Relaxed surfaces of Si9V8GeAs6 (Pmm2)

Miller indices refer to the conventional cell with roughly a = 6.7 Å, b = 6.7 Å, c = 7.5 Å. A slab's termination, or an adsorbate's site, needn't be the most stable one. Unless it was free, the lattice is the bulk crystal's, which may come from another functional.

A (001) slab (12 As, 2 Ge, 18 Si and 16 V atoms), relaxed in RPBE with the first 24 atoms held:
48
Lattice="6.8201 0 0 0 6.8271 0 0 0 28.0171" pbc="T T F"
As 3.41 3.414 5.935
As 0 3.414 5.966
Ge 3.41 0 6.348
Si 0 0 6.56
V 1.69 1.763 7.086
V 5.13 1.763 7.086
V 1.69 5.064 7.086
V 5.13 5.064 7.086
Si 1.706 0 8.952
Si 5.114 0 8.952
Si 0 1.718 8.988
Si 3.41 1.714 8.968
Si 1.706 3.414 9.002
Si 5.114 3.414 9.002
Si 0 5.109 8.988
Si 3.41 5.113 8.968
V 3.41 0 10.847
V 0 0 10.858
V 0 3.414 10.899
V 3.41 3.414 10.895
As 1.695 1.651 11.935
As 5.125 1.651 11.935
As 1.695 5.176 11.935
As 5.125 5.176 11.935
Si 0 0 13.602
Ge 3.41 0 13.625
As 0 3.414 13.622
As 3.41 3.414 13.63
V 1.687 1.721 14.631
V 5.133 1.721 14.631
V 1.687 5.106 14.631
V 5.133 5.106 14.631
Si 1.702 0 16.502
Si 5.118 0 16.502
Si 0 1.706 16.522
Si 3.41 1.706 16.513
Si 1.703 3.414 16.531
Si 5.117 3.414 16.531
Si 0 5.121 16.522
Si 3.41 5.121 16.513
V 0 0 18.412
V 3.41 0 18.405
V 0 3.414 18.425
V 3.41 3.414 18.417
As 1.707 1.705 19.42
As 5.113 1.705 19.42
As 1.707 5.122 19.42
As 5.113 5.122 19.42

A (001) slab with H added as an adsorbate (12 As, 2 Ge, 1 H, 18 Si and 16 V atoms), relaxed in RPBE with the first 24 atoms held:
49
Lattice="6.8201 0 0 0 6.8271 0 0 0 28.0171" pbc="T T F"
As 1.707 1.705 6.106
As 5.114 1.705 6.106
As 1.707 5.122 6.106
As 5.114 5.122 6.106
V 0 0 7.115
V 3.41 0 7.121
V 0 3.414 7.101
V 3.41 3.414 7.11
Si 1.702 0 9.026
Si 5.118 0 9.026
Si 0 1.707 9.005
Si 3.41 1.706 9.014
Si 1.703 3.414 8.996
Si 5.117 3.414 8.996
Si 0 5.12 9.005
Si 3.41 5.121 9.014
V 1.688 1.724 10.895
V 5.132 1.724 10.895
V 1.688 5.103 10.895
V 5.132 5.103 10.895
Si 0 0 11.935
Ge 3.41 0 11.913
As 0 3.414 11.914
As 3.41 3.414 11.909
As 1.696 1.652 13.595
As 5.124 1.652 13.595
As 1.696 5.175 13.595
As 5.124 5.175 13.595
V 0 3.414 14.633
V 3.41 3.414 14.632
V 0 0 14.665
V 3.41 0 14.679
Si 0 1.711 16.547
Si 1.704 3.414 16.528
Si 5.116 3.414 16.528
Si 0 5.116 16.547
Si 1.705 0 16.575
Si 5.115 0 16.575
Si 3.41 1.714 16.555
Si 3.41 5.113 16.555
V 1.687 1.751 18.44
V 5.133 1.751 18.44
V 1.687 5.076 18.44
V 5.133 5.076 18.44
Ge 3.41 0 19.165
Si 0 0 19.425
As 0 3.414 19.489
As 3.41 3.414 19.559
H 0 0 20.943

A (001) slab with H added as an adsorbate (12 As, 2 Ge, 1 H, 18 Si and 16 V atoms), relaxed in RPBE with the first 24 atoms held:
49
Lattice="6.8201 0 0 0 6.8271 0 0 0 28.0171" pbc="T T F"
As 1.707 1.705 6.106
As 5.114 1.705 6.106
As 1.707 5.122 6.106
As 5.114 5.122 6.106
V 0 0 7.115
V 3.41 0 7.121
V 0 3.414 7.101
V 3.41 3.414 7.11
Si 1.702 0 9.026
Si 5.118 0 9.026
Si 0 1.707 9.005
Si 3.41 1.706 9.014
Si 1.703 3.414 8.996
Si 5.117 3.414 8.996
Si 0 5.12 9.005
Si 3.41 5.121 9.014
V 1.688 1.724 10.895
V 5.132 1.724 10.895
V 1.688 5.103 10.895
V 5.132 5.103 10.895
Si 0 0 11.935
Ge 3.41 0 11.913
As 0 3.414 11.914
As 3.41 3.414 11.909
As 1.695 1.652 13.594
As 5.125 1.652 13.594
As 1.695 5.175 13.594
As 5.125 5.175 13.594
V 0 3.414 14.629
V 3.41 3.414 14.639
V 0 0 14.669
V 3.41 0 14.675
Si 0 1.716 16.541
Si 1.707 3.414 16.533
Si 5.113 3.414 16.533
Si 0 5.111 16.541
Si 1.705 0 16.572
Si 5.115 0 16.572
Si 3.41 1.71 16.562
Si 3.41 5.117 16.562
V 1.691 1.749 18.444
V 5.129 1.749 18.444
V 1.691 5.078 18.444
V 5.129 5.078 18.444
Si 0 0 18.975
Ge 3.41 0 19.543
As 0 3.414 19.534
As 3.41 3.414 19.523
H 3.41 0 21.113

A (001) slab (12 As, 2 Ge, 18 Si and 16 V atoms), relaxed in RPBE with the first 24 atoms held:
48
Lattice="6.8201 0 0 0 6.8271 0 0 0 28.0171" pbc="T T F"
As 1.707 1.705 6.106
As 5.114 1.705 6.106
As 1.707 5.122 6.106
As 5.114 5.122 6.106
V 0 0 7.115
V 3.41 0 7.121
V 0 3.414 7.101
V 3.41 3.414 7.11
Si 1.702 0 9.026
Si 5.118 0 9.026
Si 0 1.707 9.005
Si 3.41 1.706 9.014
Si 1.703 3.414 8.996
Si 5.117 3.414 8.996
Si 0 5.12 9.005
Si 3.41 5.121 9.014
V 1.688 1.724 10.895
V 5.132 1.724 10.895
V 1.688 5.103 10.895
V 5.132 5.103 10.895
Si 0 0 11.935
Ge 3.41 0 11.913
As 0 3.414 11.914
As 3.41 3.414 11.909
As 1.697 1.649 13.594
As 5.124 1.649 13.594
As 1.697 5.178 13.594
As 5.124 5.178 13.594
V 0 3.414 14.63
V 3.41 3.414 14.637
V 0 0 14.67
V 3.41 0 14.68
Si 0 1.717 16.539
Si 1.706 3.414 16.526
Si 5.115 3.414 16.526
Si 0 5.11 16.539
Si 1.706 0 16.574
Si 5.114 0 16.574
Si 3.41 1.714 16.56
Si 3.41 5.113 16.56
V 1.69 1.76 18.441
V 5.13 1.76 18.441
V 1.69 5.068 18.441
V 5.13 5.068 18.441
Si 0 0 18.964
Ge 3.41 0 19.187
As 0 3.414 19.556
As 3.41 3.414 19.588

A (001) slab with S added as an adsorbate (12 As, 2 Ge, 1 S, 18 Si and 16 V atoms), relaxed in RPBE with the first 24 atoms held:
49
Lattice="6.8201 0 0 0 6.8271 0 0 0 28.0171" pbc="T T F"
As 1.707 1.705 6.106
As 5.114 1.705 6.106
As 1.707 5.122 6.106
As 5.114 5.122 6.106
V 0 0 7.115
V 3.41 0 7.121
V 0 3.414 7.101
V 3.41 3.414 7.11
Si 1.702 0 9.026
Si 5.118 0 9.026
Si 0 1.707 9.005
Si 3.41 1.706 9.014
Si 1.703 3.414 8.996
Si 5.117 3.414 8.996
Si 0 5.12 9.005
Si 3.41 5.121 9.014
V 1.688 1.724 10.895
V 5.132 1.724 10.895
V 1.688 5.103 10.895
V 5.132 5.103 10.895
Si 0 0 11.935
Ge 3.41 0 11.913
As 0 3.414 11.914
As 3.41 3.414 11.909
As 1.696 1.649 13.592
As 5.124 1.648 13.594
As 1.696 5.178 13.592
As 5.124 5.179 13.594
V 0.003 3.414 14.622
V 3.408 3.414 14.626
V 3.413 0 14.685
V 6.818 0 14.675
Si 6.814 1.723 16.543
Si 1.704 3.414 16.516
Si 5.116 3.414 16.515
Si 6.814 5.105 16.543
Si 1.705 0 16.574
Si 5.117 0 16.595
Si 3.416 1.722 16.556
Si 3.416 5.105 16.556
V 1.688 1.785 18.449
V 5.131 1.757 18.434
V 1.688 5.042 18.449
V 5.131 5.07 18.434
Si 0.021 0 19.066
Ge 3.371 0 19.148
As 0.035 3.414 19.559
As 3.361 3.414 19.594
S 5.274 0 20.613

A (001) slab with S added as an adsorbate (12 As, 2 Ge, 1 S, 18 Si and 16 V atoms), relaxed in RPBE with the first 24 atoms held:
49
Lattice="6.8201 0 0 0 6.8271 0 0 0 28.0171" pbc="T T F"
As 1.707 1.705 6.106
As 5.114 1.705 6.106
As 1.707 5.122 6.106
As 5.114 5.122 6.106
V 0 0 7.115
V 3.41 0 7.121
V 0 3.414 7.101
V 3.41 3.414 7.11
Si 1.702 0 9.026
Si 5.118 0 9.026
Si 0 1.707 9.005
Si 3.41 1.706 9.014
Si 1.703 3.414 8.996
Si 5.117 3.414 8.996
Si 0 5.12 9.005
Si 3.41 5.121 9.014
V 1.688 1.724 10.895
V 5.132 1.724 10.895
V 1.688 5.103 10.895
V 5.132 5.103 10.895
Si 0 0 11.935
Ge 3.41 0 11.913
As 0 3.414 11.914
As 3.41 3.414 11.909
As 1.694 1.652 13.593
As 5.126 1.652 13.593
As 1.694 5.176 13.593
As 5.126 5.176 13.593
V 0 3.415 14.642
V 3.41 3.418 14.626
V 0 0 14.679
V 3.41 0 14.666
Si 3.41 1.715 16.513
Si 3.41 5.113 16.517
Si 1.711 0.001 16.57
Si 5.109 0.001 16.57
Si 0 1.712 16.561
Si 1.7 3.409 16.551
Si 5.12 3.409 16.551
Si 0 5.11 16.564
V 1.709 1.715 18.442
V 5.111 1.715 18.442
V 1.733 5.097 18.458
V 5.087 5.097 18.458
Ge 3.41 0.011 19.125
Si 0 6.778 19.227
As 3.41 3.415 19.341
S 0 1.821 20.255
As 0 4.728 20.307
